Relaxed structures from a DFT study of BO adsorbed on Si-terminated C54-TiSi2(111)

They can include metastable forms and reference structures, such as a clean host or a free molecule. Learned potentials proposed many of the starting structures, and made any amorphous part.

A slab (BOSi48Ti24), relaxed in rev-vdW-DF2 with the first 30 atoms held:
74
Lattice="11.8869 0 0 -3.2621 11.4608 0 0 0 22.5" pbc="T T F"
Si 0.07 2.651 6
Si 6.014 2.651 6
Si 2.945 6.471 6
Si 8.889 6.471 6
Si -0.123 10.292 6
Si 5.82 10.292 6
Si 3.042 1.896 6.934
Si 8.986 1.896 6.934
Si -0.026 5.716 6.934
Si 5.917 5.716 6.934
Si 2.849 9.536 6.934
Si 8.792 9.536 6.934
Ti 5.072 0.384 7.256
Ti 11.016 0.384 7.256
Ti 2.004 4.204 7.256
Ti 7.947 4.204 7.256
Ti -1.065 8.024 7.256
Ti 4.879 8.024 7.256
Ti -0.968 3.448 8.19
Ti 4.975 3.448 8.19
Ti 1.907 7.269 8.19
Ti 7.85 7.269 8.19
Ti -1.162 11.089 8.19
Ti 4.782 11.089 8.19
Si 1.062 1.936 8.512
Si 7.005 1.936 8.512
Si 3.937 5.757 8.512
Si 9.88 5.757 8.512
Si 0.868 9.577 8.512
Si 6.812 9.577 8.512
Si 3.993 1.21 9.444
Si 9.951 1.204 9.445
Si 6.88 5.019 9.444
Si 0.926 5.041 9.459
Si -2.147 8.846 9.453
Si 3.804 8.86 9.458
Si 8.866 3.447 9.735
Si 2.917 3.46 9.732
Si -0.151 7.279 9.721
Si 5.803 7.271 9.733
Si 2.725 11.099 9.732
Si 8.66 11.076 9.72
Si -0.065 2.703 10.534
Si 8.756 6.509 10.528
Si -0.249 10.331 10.535
Si 5.708 10.32 10.533
Si 2.829 6.552 10.563
Si 5.937 2.666 10.666
Ti 1.964 1.158 11.065
Ti 7.984 1.151 11.089
Ti -1.085 5.003 11.145
Ti 4.875 5.008 11.059
Ti 1.787 8.849 11.127
Ti 7.748 8.812 11.13
Ti 10.88 0.441 11.893
Ti 4.952 0.451 11.899
Ti 7.769 4.243 11.907
Ti -1.207 8.081 11.886
Ti 4.732 8.087 11.889
Ti 1.924 4.284 11.975
Si 3.774 2.643 12.176
Si 0.759 6.578 12.234
Si 9.742 2.732 12.281
Si 6.641 6.553 12.299
Si -2.317 10.387 12.259
Si 3.63 10.404 12.269
Si 0.203 2.625 12.89
Si 8.981 6.431 12.878
Si 5.963 10.24 12.887
Si 0.019 10.275 12.893
Si 3.086 6.447 12.973
Si 5.778 3.373 13.293
B 3.63 4.374 13.428
O 4.685 4.36 14.297

A slab (BOSi48Ti24), relaxed in rev-vdW-DF2 with the first 30 atoms held:
74
Lattice="11.8869 0 0 -3.2621 11.4608 0 0 0 22.5" pbc="T T F"
Si 0.07 2.651 6
Si 6.014 2.651 6
Si 2.945 6.471 6
Si 8.889 6.471 6
Si -0.123 10.292 6
Si 5.82 10.292 6
Si 3.042 1.896 6.934
Si 8.986 1.896 6.934
Si -0.026 5.716 6.934
Si 5.917 5.716 6.934
Si 2.849 9.536 6.934
Si 8.792 9.536 6.934
Ti 5.072 0.384 7.256
Ti 11.016 0.384 7.256
Ti 2.004 4.204 7.256
Ti 7.947 4.204 7.256
Ti -1.065 8.024 7.256
Ti 4.879 8.024 7.256
Ti -0.968 3.448 8.19
Ti 4.975 3.448 8.19
Ti 1.907 7.269 8.19
Ti 7.85 7.269 8.19
Ti -1.162 11.089 8.19
Ti 4.782 11.089 8.19
Si 1.062 1.936 8.512
Si 7.005 1.936 8.512
Si 3.937 5.757 8.512
Si 9.88 5.757 8.512
Si 0.868 9.577 8.512
Si 6.812 9.577 8.512
Si 6.87 5.039 9.446
Si 3.997 1.206 9.462
Si 9.94 1.203 9.456
Si 0.934 5.036 9.457
Si -2.139 8.848 9.451
Si 3.801 8.844 9.46
Si 2.929 3.45 9.736
Si 8.862 3.458 9.731
Si -0.149 7.273 9.742
Si 5.801 7.275 9.725
Si 2.72 11.085 9.73
Si 8.673 11.096 9.72
Si -0.036 2.688 10.52
Si 5.883 2.7 10.537
Si 2.826 6.513 10.535
Si -0.246 10.334 10.539
Si 5.688 10.345 10.533
Si 8.771 6.55 10.606
Ti 1.997 1.175 11.138
Ti 7.922 1.174 11.098
Ti -1.062 4.991 11.129
Ti 4.877 5.012 11.143
Ti 1.798 8.813 11.136
Ti 7.719 8.85 11.063
Ti 4.932 0.439 11.904
Ti 10.883 0.43 11.894
Ti 1.861 4.278 11.886
Ti 7.838 4.264 11.911
Ti -1.24 8.061 11.905
Ti 4.777 8.066 11.899
Si -2.327 10.367 12.244
Si 3.636 10.376 12.243
Si 3.808 2.753 12.27
Si 0.72 6.564 12.297
Si 6.836 6.599 12.258
Si 9.683 2.628 12.376
Si 0.164 2.642 12.875
Si 6.144 2.625 12.898
Si 3.065 6.447 12.889
Si 0.003 10.223 12.897
Si 5.977 10.228 12.89
Si 9.194 6.302 13.162
B 9.315 4.281 13.559
O 9.796 5.122 14.467

A slab (BOSi48Ti24), relaxed in rev-vdW-DF2 with the first 30 atoms held:
74
Lattice="11.8869 0 0 -3.2621 11.4608 0 0 0 22.5" pbc="T T F"
Si 0.07 2.651 6
Si 6.014 2.651 6
Si 2.945 6.471 6
Si 8.889 6.471 6
Si -0.123 10.292 6
Si 5.82 10.292 6
Si 3.042 1.896 6.934
Si 8.986 1.896 6.934
Si -0.026 5.716 6.934
Si 5.917 5.716 6.934
Si 2.849 9.536 6.934
Si 8.792 9.536 6.934
Ti 5.072 0.384 7.256
Ti 11.016 0.384 7.256
Ti 2.004 4.204 7.256
Ti 7.947 4.204 7.256
Ti -1.065 8.024 7.256
Ti 4.879 8.024 7.256
Ti -0.968 3.448 8.19
Ti 4.975 3.448 8.19
Ti 1.907 7.269 8.19
Ti 7.85 7.269 8.19
Ti -1.162 11.089 8.19
Ti 4.782 11.089 8.19
Si 1.062 1.936 8.512
Si 7.005 1.936 8.512
Si 3.937 5.757 8.512
Si 9.88 5.757 8.512
Si 0.868 9.577 8.512
Si 6.812 9.577 8.512
Si 6.856 5.042 9.439
Si 3.986 1.205 9.458
Si 9.947 1.21 9.46
Si 0.929 5.035 9.455
Si -2.143 8.85 9.459
Si 3.799 8.853 9.458
Si 8.844 3.446 9.723
Si 2.926 3.459 9.734
Si -0.149 7.275 9.736
Si 5.794 7.283 9.734
Si 2.717 11.091 9.732
Si 8.676 11.096 9.741
Si -0.025 2.708 10.519
Si 5.896 2.709 10.539
Si 2.825 6.526 10.538
Si 8.771 6.518 10.539
Si -0.254 10.338 10.54
Si 5.706 10.33 10.537
Ti 1.991 1.186 11.149
Ti 7.927 1.161 11.084
Ti -1.07 4.997 11.125
Ti 4.868 5.006 11.133
Ti 1.795 8.828 11.127
Ti 7.741 8.819 11.134
Ti 4.931 0.46 11.906
Ti 10.873 0.46 11.899
Ti 1.856 4.281 11.89
Ti 7.801 4.252 11.92
Ti -1.213 8.09 11.901
Ti 4.734 8.093 11.9
Si 9.707 2.743 12.277
Si 3.814 2.768 12.254
Si 0.734 6.576 12.269
Si 6.682 6.57 12.255
Si -2.335 10.387 12.268
Si 3.611 10.394 12.258
Si 0.154 2.644 12.88
Si 6.149 2.614 12.897
Si 3.069 6.439 12.897
Si 9.011 6.428 12.9
Si 0.004 10.261 12.9
Si 5.939 10.28 12.897
B 8.241 3.313 13.94
O 8.449 2.926 15.098

A slab (BOSi48Ti24), relaxed in rev-vdW-DF2 with the first 30 atoms held:
74
Lattice="11.8869 0 0 -3.2621 11.4608 0 0 0 22.5" pbc="T T F"
Si 0.07 2.651 6
Si 6.014 2.651 6
Si 2.945 6.471 6
Si 8.889 6.471 6
Si -0.123 10.292 6
Si 5.82 10.292 6
Si 3.042 1.896 6.934
Si 8.986 1.896 6.934
Si -0.026 5.716 6.934
Si 5.917 5.716 6.934
Si 2.849 9.536 6.934
Si 8.792 9.536 6.934
Ti 5.072 0.384 7.256
Ti 11.016 0.384 7.256
Ti 2.004 4.204 7.256
Ti 7.947 4.204 7.256
Ti -1.065 8.024 7.256
Ti 4.879 8.024 7.256
Ti -0.968 3.448 8.19
Ti 4.975 3.448 8.19
Ti 1.907 7.269 8.19
Ti 7.85 7.269 8.19
Ti -1.162 11.089 8.19
Ti 4.782 11.089 8.19
Si 1.062 1.936 8.512
Si 7.005 1.936 8.512
Si 3.937 5.757 8.512
Si 9.88 5.757 8.512
Si 0.868 9.577 8.512
Si 6.812 9.577 8.512
Si 9.934 1.198 9.445
Si 0.928 5.022 9.45
Si 6.897 5.019 9.444
Si 4.002 1.201 9.452
Si 3.811 8.834 9.474
Si -2.13 8.865 9.462
Si 2.92 3.445 9.711
Si 8.854 3.426 9.71
Si -0.147 7.277 9.743
Si 5.8 7.252 9.723
Si 2.738 11.089 9.734
Si 8.671 11.099 9.71
Si -0.071 2.686 10.536
Si 5.905 2.665 10.537
Si 8.752 6.528 10.527
Si 5.693 10.326 10.528
Si -0.255 10.391 10.606
Si 2.868 6.497 10.807
Ti 1.973 1.223 11.06
Ti 7.95 1.168 11.126
Ti -1.132 4.963 11.054
Ti 4.924 4.956 11.08
Ti 7.749 8.827 11.135
Ti 1.769 8.866 11.12
Ti 4.936 0.41 11.909
Ti 10.897 0.421 11.877
Ti 1.892 4.207 11.887
Ti 7.834 4.235 11.888
Ti 4.789 8.073 11.899
Ti -1.143 8.081 11.997
Si 3.856 2.736 12.239
Si 9.795 2.717 12.242
Si 0.683 6.35 12.207
Si -2.215 10.439 12.245
Si 6.697 6.523 12.284
Si 3.627 10.37 12.281
Si 0.25 2.572 12.896
Si 6.174 2.58 12.895
Si 9.044 6.369 12.874
Si 5.97 10.239 12.881
Si 0.05 10.253 13.093
Si 2.759 7.406 13.222
B 0.869 8.096 13.177
O -0.085 8.735 13.999

A slab (BOSi48Ti24), relaxed in rev-vdW-DF2 with the first 30 atoms held:
74
Lattice="11.8869 0 0 -3.2621 11.4608 0 0 0 22.5" pbc="T T F"
Si 0.07 2.651 6
Si 6.014 2.651 6
Si 2.945 6.471 6
Si 8.889 6.471 6
Si -0.123 10.292 6
Si 5.82 10.292 6
Si 3.042 1.896 6.934
Si 8.986 1.896 6.934
Si -0.026 5.716 6.934
Si 5.917 5.716 6.934
Si 2.849 9.536 6.934
Si 8.792 9.536 6.934
Ti 5.072 0.384 7.256
Ti 11.016 0.384 7.256
Ti 2.004 4.204 7.256
Ti 7.947 4.204 7.256
Ti -1.065 8.024 7.256
Ti 4.879 8.024 7.256
Ti -0.968 3.448 8.19
Ti 4.975 3.448 8.19
Ti 1.907 7.269 8.19
Ti 7.85 7.269 8.19
Ti -1.162 11.089 8.19
Ti 4.782 11.089 8.19
Si 1.062 1.936 8.512
Si 7.005 1.936 8.512
Si 3.937 5.757 8.512
Si 9.88 5.757 8.512
Si 0.868 9.577 8.512
Si 6.812 9.577 8.512
Si -2.15 8.868 9.443
Si 3.997 1.212 9.459
Si 9.934 1.211 9.458
Si 0.927 5.031 9.459
Si 6.865 5.026 9.458
Si 3.809 8.855 9.45
Si 2.923 3.458 9.737
Si 8.857 3.45 9.733
Si -0.162 7.279 9.721
Si 5.802 7.274 9.735
Si 2.726 11.095 9.74
Si 8.666 11.101 9.726
Si -0.051 2.694 10.536
Si 5.886 2.696 10.542
Si 2.853 6.523 10.519
Si 8.76 6.521 10.544
Si 5.696 10.341 10.536
Si -0.232 10.345 10.554
Ti 1.984 1.184 11.12
Ti 7.932 1.181 11.13
Ti -1.088 4.987 11.1
Ti 4.87 5.003 11.142
Ti 1.822 8.818 11.104
Ti 7.736 8.824 11.131
Ti 4.916 0.431 11.908
Ti 10.872 0.45 11.894
Ti 1.863 4.269 11.902
Ti 7.796 4.269 11.902
Ti -1.187 8.083 11.927
Ti 4.733 8.094 11.89
Si 0.707 6.541 12.248
Si -2.319 10.4 12.225
Si 3.808 2.738 12.261
Si 9.749 2.751 12.26
Si 6.693 6.576 12.267
Si 3.604 10.387 12.284
Si 0.194 2.624 12.896
Si 6.142 2.598 12.901
Si 3.047 6.449 12.881
Si 9.03 6.441 12.906
Si 0.007 10.198 12.938
Si 5.942 10.258 12.893
B -0.106 7.894 13.904
O 0.364 7.867 15.049
